Relaxed point defects in SrNb6O16 (Amm2)

Each is one defect in a periodic cell, named by the atoms that it adds and removes. Nearby atoms may have rearranged, and its site needn't be the most stable one. Unless it was free, the lattice is the bulk crystal's, which may come from another functional.

Nb in place of one O atom (Nb19O47Sr3, charge +6, atomic moments summing to 0.9 μB), loosely relaxed in r2SCAN:
69
Lattice="-3.8622 -5.1802 7.4196 -3.8622 5.1802 7.4196 -11.5867 0 0" pbc="T T T"
O -11.547 -0.161 2.523
O -3.833 0.082 2.588
O -7.681 0.05 2.716
Nb -9.535 -0.086 2.797
Nb -5.694 0.108 2.782
Nb -1.819 0.054 2.834
O -9.644 -1.398 4.233
O -5.74 -1.344 4.206
O -9.754 1.287 4.221
O -13.573 -1.299 4.265
O -13.441 1.307 4.305
O -5.729 1.378 4.261
Nb -13.552 -3.293 4.893
Nb -9.728 -3.378 5.004
Nb -9.716 3.185 4.952
Nb -5.794 -3.048 5.128
Nb -13.435 3.335 5.099
Nb -5.673 3.439 5.064
O -11.576 -3.382 5.202
O -3.9 -3.408 5.174
O -3.813 3.298 5.289
O -11.518 3.437 5.515
O -7.705 -0.039 5.723
Nb -9.724 -0.131 5.911
Nb -13.605 -0.001 5.971
O -11.556 -0.046 5.956
O -3.892 -0.046 5.989
Nb -5.904 0.145 5.952
O -9.467 -2.175 6.6
O -13.41 -2.044 6.59
O -13.451 1.995 6.643
O -9.469 1.963 6.554
O -6.074 2.122 6.609
O -6.071 -2.119 6.673
Sr -15.413 -5.105 7.446
Sr -11.554 -5.108 7.401
Sr -7.694 -4.933 7.445
O -9.462 -0.08 7.89
O -13.45 0.021 8.025
O -5.911 0.034 7.99
Nb -13.569 -1.991 8.545
O -15.442 -1.919 8.479
Nb -9.576 1.981 8.503
O -15.573 2.081 8.611
O -9.721 3.873 8.614
O -5.978 3.873 8.637
O -13.433 -3.888 8.654
O -9.756 -3.791 8.665
O -5.721 -3.77 8.742
Nb -9.54 -1.849 8.724
Nb -13.786 1.896 8.651
Nb -6.009 1.996 8.69
O -13.253 3.741 8.676
Nb -5.759 -1.816 8.848
O -7.71 -2 9.037
O -11.571 -1.592 9.049
O -7.886 1.807 9.258
O -11.018 1.318 9.512
O -13.599 -1.39 10.526
O -13.414 1.24 10.49
O -5.652 1.436 10.531
O -9.712 -1.039 10.627
Nb -11.751 -0.242 10.6
O -17.111 -1.441 10.677
O -11.41 1.406 12.14
O -11.632 -1.516 12.265
O -17.391 0.016 13.172
O -13.477 0.053 13.219
O -9.592 -0.032 13.306

Nb in place of one Sr atom (Nb19O48Sr2, charge +3), loosely relaxed in r2SCAN:
69
Lattice="-3.8622 -5.1802 7.4196 -3.8622 5.1802 7.4196 -11.5867 0 0" pbc="T T T"
O -7.769 0.025 2.486
O -3.807 -0.023 2.49
Nb -5.751 0.009 2.743
Nb -1.85 -0.016 2.741
Nb -9.664 -0.005 2.77
O -11.584 0.021 2.93
O -13.614 -1.32 4.212
O -9.611 -1.316 4.189
O -5.775 -1.302 4.237
O -13.618 1.319 4.204
O -9.605 1.311 4.199
O -5.755 1.311 4.241
Nb -13.487 -3.274 5.011
Nb -9.636 -3.312 4.968
Nb -5.804 -3.252 5.042
Nb -13.489 3.264 4.995
Nb -9.638 3.298 4.97
Nb -5.803 3.266 5.039
O -11.629 -3.501 5.225
O -11.628 3.498 5.226
O -7.644 -3.495 5.314
O -7.644 3.49 5.314
O -3.847 -3.648 5.81
O -11.597 0.005 5.812
O -3.834 3.651 5.803
Nb -13.616 0 5.931
Nb -9.756 0.001 5.942
O -7.748 0.004 5.857
Nb -5.899 0.008 5.96
O -3.879 -0.004 5.953
O -9.693 -2.013 6.544
O -9.674 2.02 6.542
O -13.504 -1.976 6.555
O -5.754 -1.964 6.575
O -13.503 1.972 6.551
O -5.737 1.976 6.584
Sr -7.708 5.162 7.402
O -13.399 -0.002 8
O -9.68 0.006 8.035
O -5.954 0.003 8.043
O -13.997 -3.94 8.389
O -13.915 3.912 8.429
O -5.422 -3.897 8.474
O -5.345 3.929 8.456
O -9.646 -3.885 8.627
O -7.738 -2.163 8.554
Nb -13.691 -1.917 8.615
Nb -13.424 1.946 8.603
O -7.666 2.2 8.554
O -9.681 3.886 8.631
O -11.641 -2.159 8.688
Nb -9.792 -1.927 8.681
Nb -5.903 -1.948 8.651
Nb -9.504 1.937 8.682
Nb -5.639 1.894 8.668
O -11.577 2.138 8.68
O -15.494 -1.629 8.796
O -15.419 1.638 8.823
O -13.442 -1.557 10.561
O -9.516 -1.518 10.611
O -6.008 -1.512 10.612
O -13.435 1.527 10.573
O -9.477 1.518 10.619
O -6.004 1.536 10.608
O -13.501 -0.005 13.139
O -17.45 0.001 13.364
O -9.537 0 13.394
Nb -7.682 0.001 14.535
Sr -15.437 0 14.81

Nb in place of one Sr atom (Nb19O48Sr2, charge +2, atomic moments summing to 0.9 μB), loosely relaxed in r2SCAN:
69
Lattice="-3.8622 -5.1802 7.4196 -3.8622 5.1802 7.4196 -11.5867 0 0" pbc="T T T"
O -7.762 0.029 2.493
O -3.802 -0.024 2.47
Nb -5.735 0.009 2.737
Nb -1.839 -0.01 2.746
Nb -9.651 -0.011 2.762
O -11.584 0.013 2.971
O -13.629 -1.316 4.22
O -9.604 -1.318 4.195
O -5.763 -1.304 4.227
O -13.632 1.319 4.211
O -9.609 1.316 4.202
O -5.747 1.308 4.231
Nb -13.526 -3.281 5.008
Nb -9.637 -3.318 4.977
Nb -5.773 -3.267 5.032
Nb -13.529 3.281 4.998
Nb -9.647 3.302 4.968
Nb -5.779 3.276 5.032
O -11.638 -3.498 5.239
O -11.632 3.5 5.238
O -7.649 -3.496 5.316
O -7.655 3.489 5.314
O -3.859 -3.583 5.722
O -3.851 3.579 5.711
O -11.596 0.004 5.813
O -7.751 0.002 5.836
Nb -13.617 0.003 5.931
Nb -9.752 0.003 5.933
Nb -5.9 0.006 5.949
O -3.883 0.001 5.98
O -9.694 -2.009 6.548
O -9.677 2.014 6.547
O -13.489 -1.971 6.564
O -5.786 -1.961 6.572
O -13.478 1.978 6.562
O -5.775 1.969 6.581
Sr -7.705 5.154 7.388
O -13.379 -0.001 8
O -9.665 0.006 8.031
O -5.976 0.004 8.038
O -13.951 -3.917 8.441
O -5.414 -3.893 8.492
O -13.885 3.897 8.481
O -5.35 3.913 8.468
O -9.65 -3.886 8.616
O -7.734 -2.176 8.564
Nb -13.675 -1.919 8.628
Nb -13.414 1.93 8.621
O -7.667 2.224 8.558
O -9.693 3.888 8.619
O -11.632 -2.15 8.695
Nb -9.777 -1.926 8.681
Nb -5.897 -1.941 8.651
Nb -9.502 1.941 8.678
Nb -5.645 1.895 8.67
O -11.568 2.122 8.703
O -15.49 -1.615 8.775
O -15.419 1.621 8.799
O -13.445 -1.532 10.565
O -9.521 -1.52 10.597
O -5.993 -1.516 10.599
O -13.448 1.518 10.579
O -9.478 1.515 10.603
O -5.999 1.538 10.596
O -13.506 -0.002 13.162
O -17.479 0 13.372
O -9.534 -0.003 13.382
Nb -7.708 -0.006 14.593
Sr -15.444 0.009 14.798
